Relaxed crystal structures

HBr (Cmc21), relaxed in r2SCAN+rVV10:
{"group": "Cmc2_1", "cell": {"a": 6.109, "b": 5.225, "c": 5.386}, "sites": [["H", "4a", 0, 0.0599, 0], ["Br", "4a", 0, 0.2573, 0.1896]]}

ScBeSiH (P3m1), relaxed in r2SCAN+rVV10:
{"group": "P3m1", "cell": {"a": 3.761, "c": 3.737}, "sites": [["Sc", "1a", 0, 0, 0], ["Be", "1c", "2/3", "1/3", 0.5342], ["Si", "1b", "1/3", "2/3", 0.4819], ["H", "1c", "2/3", "1/3", 0.9506]]}

CaBePH (P3m1), relaxed in r2SCAN+rVV10:
{"group": "P3m1", "cell": {"a": 3.761, "c": 4.384}, "sites": [["Ca", "1a", 0, 0, 0], ["Be", "1c", "2/3", "1/3", 0.5602], ["P", "1b", "1/3", "2/3", 0.4597], ["H", "1c", "2/3", "1/3", 0.8954]]}

CaBeAsH (P3m1), relaxed in r2SCAN+rVV10:
{"group": "P3m1", "cell": {"a": 3.863, "c": 4.457}, "sites": [["Ca", "1a", 0, 0, 0], ["Be", "1c", "2/3", "1/3", 0.5745], ["As", "1b", "1/3", "2/3", 0.4608], ["H", "1c", "2/3", "1/3", 0.9024]]}

ScBeCH (P-6m2), relaxed in r2SCAN+rVV10:
{"group": "P-6m2", "cell": {"a": 3.25, "c": 3.465}, "sites": [["Sc", "1a", 0, 0, 0], ["Be", "1d", "1/3", "2/3", 0.5], ["C", "1f", "2/3", "1/3", 0.5], ["H", "1c", "1/3", "2/3", 0]]}

MgBePH (P3m1), relaxed in r2SCAN+rVV10:
{"group": "P3m1", "cell": {"a": 3.571, "c": 4.348}, "sites": [["Mg", "1a", 0, 0, 0], ["Be", "1c", "2/3", "1/3", 0.5334], ["P", "1b", "1/3", "2/3", 0.397], ["H", "1c", "2/3", "1/3", 0.87]]}
